Relaxed structures: P42/mnm IrO2(100) on I4/mmm TiGa3(112)

6 cells of IrO2(100) on 3 of TiGa3(112), with [01-1] along [1-10]; the film is strained by −1.2% and −3.1% in the plane and +2.9% along its normal. The learned potential PET-MAD placed the film on the substrate, for up to three pairs of terminations. DFT then relaxed up to 6 Å on each side of the interface, with the rest of the substrate held and the rest of the film rigid, and the same atoms of each slab alone.

The interface (54 Ga, 36 Ir, 72 O and 18 Ti atoms), relaxed in r2SCAN+rVV10:
180
Lattice="0 5.3044 0 -15.2955 0 0 0 0 40.32" pbc="T T F"
Ga -12.299 5.298 6.957
Ga -7.201 5.298 6.957
Ga -2.102 5.298 6.957
Ga -14.607 1.393 7.086
Ga -9.509 1.393 7.086
Ga -4.41 1.393 7.086
Ga -14.61 3.911 7.089
Ga -9.512 3.911 7.089
Ga -4.413 3.911 7.089
Ti -11.973 2.646 7.252
Ti -6.875 2.646 7.252
Ti -1.776 2.646 7.252
Ti -10.666 5.303 9.278
Ti -5.568 5.303 9.278
Ti -0.469 5.303 9.278
Ga -13.18 1.322 9.36
Ga -8.082 1.322 9.36
Ga -2.983 1.322 9.36
Ga -10.582 2.65 9.41
Ga -5.484 2.65 9.41
Ga -0.385 2.65 9.41
Ga -13.179 3.979 9.361
Ga -8.08 3.979 9.361
Ga -2.982 3.979 9.361
Ga -14.336 0 11.62
Ga -9.237 0 11.62
Ga -4.139 0 11.62
Ga -11.787 1.326 11.62
Ga -6.688 1.326 11.62
Ga -1.59 1.326 11.62
Ti -14.336 2.652 11.62
Ti -9.237 2.652 11.62
Ti -4.139 2.652 11.62
Ga -11.787 3.978 11.62
Ga -6.688 3.978 11.62
Ga -1.59 3.978 11.62
Ga -0.188 3.99 13.833
Ti -12.94 0.034 13.868
Ga -10.391 1.325 13.868
Ga -5.286 1.293 13.874
Ga -0.169 1.355 13.854
Ga -7.832 2.638 13.887
Ga -2.73 2.629 13.866
Ga -12.871 2.683 13.886
Ga -10.363 3.978 13.912
Ga -5.32 3.95 13.851
Ti -2.755 5.294 13.88
Ti -7.827 5.29 13.964
Ga -1.26 0.045 16.027
Ga -3.859 3.924 16.023
Ga -11.537 0.029 16.09
Ga -9.053 1.301 16.144
Ti -6.443 2.597 16.144
Ga -14.114 4.056 16.059
Ga -14.086 1.465 16.18
Ti -1.326 2.673 16.15
Ga -6.28 5.272 16.23
Ga -3.926 1.345 16.263
Ti -11.511 2.722 16.285
Ga -8.917 3.915 16.29
Ga -7.51 1.192 18.237
Ga -5.29 3.613 18.238
Ga -2.369 4.016 18.152
Ga -12.622 1.283 18.32
Ga -2.266 1.349 18.31
Ti -15.259 0.168 18.381
Ga -12.969 4.083 18.382
Ti -10.457 4.694 18.426
Ga -15.286 2.824 18.542
Ga -10.127 1.986 18.899
Ga -7.803 3.658 18.874
Ti -4.258 0.503 19.617
O -7.736 0.106 19.858
O -5.291 1.953 19.931
O -10.284 3.642 20.031
O -2.615 3.634 19.98
O -12.771 1.892 20.093
O -15.265 0.026 20.216
Ir -1.905 0.137 20.68
Ir -9.635 0.177 20.721
Ir -14.667 1.877 20.744
Ir -7.146 1.956 20.7
Ir -4.536 3.637 20.7
Ir -12.176 3.706 20.739
O -3.802 0.07 21.445
O -1.199 1.788 21.546
O -13.984 3.567 21.537
O -11.431 0.045 21.57
O -8.914 1.813 21.55
O -6.351 3.555 21.558
O -6.322 0.892 22.278
O -3.761 2.666 22.303
O -8.868 4.427 22.299
O -1.239 4.438 22.322
O -13.954 0.9 22.372
O -11.433 2.676 22.353
Ir -12.138 0.999 23.1
Ir -4.516 1.022 23.103
Ir -9.606 2.777 23.099
Ir -1.942 2.756 23.07
Ir -14.689 4.528 23.088
Ir -7.056 4.548 23.084
O -10.346 1.149 23.935
O -2.704 1.143 23.925
O -7.803 2.923 23.932
O -0.153 2.901 23.918
O -12.892 4.672 23.928
O -5.258 4.684 23.925
O -2.699 3.795 24.541
O -7.803 0.273 24.551
O -0.147 0.252 24.562
O -12.896 2.026 24.569
O -5.25 2.03 24.577
O -10.345 3.801 24.57
Ir -9.584 0.11 25.399
Ir -1.937 0.105 25.391
Ir -14.685 1.873 25.396
Ir -7.04 1.879 25.397
Ir -12.135 3.643 25.401
Ir -4.486 3.648 25.393
O -8.811 1.705 26.264
O -1.163 1.705 26.264
O -13.909 3.473 26.264
O -6.261 3.473 26.264
O -11.36 5.241 26.264
O -3.712 5.241 26.264
O -13.907 0.82 26.836
O -6.26 0.82 26.836
O -11.358 2.588 26.836
O -3.71 2.588 26.836
O -8.809 4.356 26.836
O -1.161 4.356 26.836
Ir -12.133 0.997 27.702
Ir -4.485 0.997 27.702
Ir -9.584 2.766 27.702
Ir -1.936 2.766 27.702
Ir -14.682 4.534 27.702
Ir -7.035 4.534 27.702
O -10.35 1.159 28.561
O -2.703 1.159 28.561
O -7.801 2.928 28.561
O -0.153 2.928 28.561
O -12.899 4.696 28.561
O -5.252 4.696 28.561
O -7.799 0.272 29.162
O -0.152 0.272 29.162
O -12.898 2.04 29.162
O -5.25 2.04 29.162
O -10.349 3.808 29.162
O -2.701 3.808 29.162
Ir -9.589 0.119 30.021
Ir -1.941 0.119 30.021
Ir -14.688 1.887 30.021
Ir -7.04 1.887 30.021
Ir -12.138 3.655 30.021
Ir -4.49 3.655 30.021
O -11.403 0.003 30.831
O -3.755 0.003 30.831
O -8.853 1.771 30.831
O -1.206 1.771 30.831
O -13.952 3.539 30.831
O -6.304 3.539 30.831
O -13.927 0.848 31.48
O -6.28 0.848 31.48
O -11.378 2.616 31.48
O -3.73 2.616 31.48
O -8.829 4.384 31.48
O -1.181 4.384 31.48
Ir -12.116 0.963 32.339
Ir -4.468 0.963 32.339
Ir -9.566 2.731 32.339
Ir -1.919 2.731 32.339
Ir -14.665 4.499 32.339
Ir -7.017 4.499 32.339
O -10.528 1.404 33.356
O -2.881 1.404 33.356
O -7.979 3.172 33.356
O -0.331 3.172 33.356
O -13.078 4.941 33.356
O -5.43 4.941 33.356

The strained slab of P42/mnm IrO2(100) alone (36 Ir and 72 O atoms), relaxed in r2SCAN+rVV10:
108
Lattice="0 5.3044 0 -15.2955 0 0 0 0 26.88" pbc="T T F"
O -7.856 0.383 6.745
O -0.208 0.383 6.745
O -12.955 2.151 6.745
O -5.307 2.151 6.745
O -10.406 3.92 6.745
O -2.758 3.919 6.745
Ir -9.537 0.076 7.661
Ir -1.889 0.076 7.66
Ir -14.635 1.844 7.661
Ir -6.987 1.844 7.661
Ir -12.086 3.612 7.661
Ir -4.438 3.612 7.661
O -8.813 1.754 8.476
O -1.166 1.754 8.476
O -13.912 3.522 8.476
O -6.264 3.522 8.476
O -11.363 5.29 8.475
O -3.715 5.29 8.476
O -13.929 0.91 9.205
O -6.281 0.91 9.204
O -11.38 2.678 9.204
O -3.732 2.678 9.204
O -8.831 4.446 9.204
O -1.183 4.446 9.204
Ir -12.093 0.992 9.965
Ir -4.445 0.992 9.966
Ir -9.544 2.76 9.966
Ir -1.896 2.761 9.965
Ir -14.643 4.528 9.966
Ir -6.995 4.529 9.965
O -10.303 1.143 10.82
O -2.655 1.144 10.82
O -7.754 2.912 10.82
O -0.106 2.911 10.82
O -12.853 4.68 10.82
O -5.205 4.679 10.82
O -7.755 0.265 11.446
O -0.108 0.265 11.446
O -12.854 2.033 11.446
O -5.206 2.033 11.446
O -10.305 3.801 11.446
O -2.657 3.801 11.446
Ir -9.54 0.106 12.29
Ir -1.892 0.106 12.29
Ir -14.638 1.874 12.29
Ir -6.991 1.874 12.29
Ir -12.089 3.642 12.29
Ir -4.441 3.642 12.29
O -8.766 1.705 13.155
O -1.119 1.705 13.155
O -13.865 3.473 13.155
O -6.217 3.473 13.155
O -11.316 5.241 13.155
O -3.668 5.241 13.155
O -13.863 0.82 13.728
O -6.215 0.82 13.728
O -11.313 2.588 13.728
O -3.666 2.588 13.728
O -8.764 4.356 13.728
O -1.117 4.356 13.728
Ir -12.088 0.997 14.594
Ir -4.441 0.997 14.594
Ir -9.539 2.766 14.594
Ir -1.891 2.766 14.594
Ir -14.638 4.534 14.594
Ir -6.99 4.534 14.594
O -10.306 1.159 15.452
O -2.658 1.159 15.452
O -7.756 2.928 15.452
O -0.109 2.928 15.452
O -12.855 4.696 15.452
O -5.207 4.696 15.452
O -7.755 0.272 16.053
O -0.107 0.272 16.053
O -12.853 2.04 16.053
O -5.206 2.04 16.053
O -10.304 3.808 16.053
O -2.656 3.808 16.053
Ir -9.544 0.119 16.912
Ir -1.897 0.119 16.912
Ir -14.643 1.887 16.912
Ir -6.995 1.887 16.912
Ir -12.094 3.655 16.912
Ir -4.446 3.655 16.912
O -11.358 0.003 17.723
O -3.71 0.003 17.723
O -8.809 1.771 17.723
O -1.161 1.771 17.723
O -13.907 3.539 17.723
O -6.26 3.539 17.723
O -13.883 0.848 18.371
O -6.235 0.848 18.371
O -11.334 2.616 18.371
O -3.686 2.616 18.371
O -8.784 4.384 18.371
O -1.137 4.384 18.371
Ir -12.071 0.963 19.23
Ir -4.423 0.963 19.23
Ir -9.522 2.731 19.23
Ir -1.874 2.731 19.23
Ir -14.62 4.499 19.23
Ir -6.973 4.499 19.23
O -10.484 1.404 20.247
O -2.836 1.404 20.247
O -7.935 3.172 20.247
O -0.287 3.172 20.247
O -13.033 4.941 20.247
O -5.385 4.941 20.247
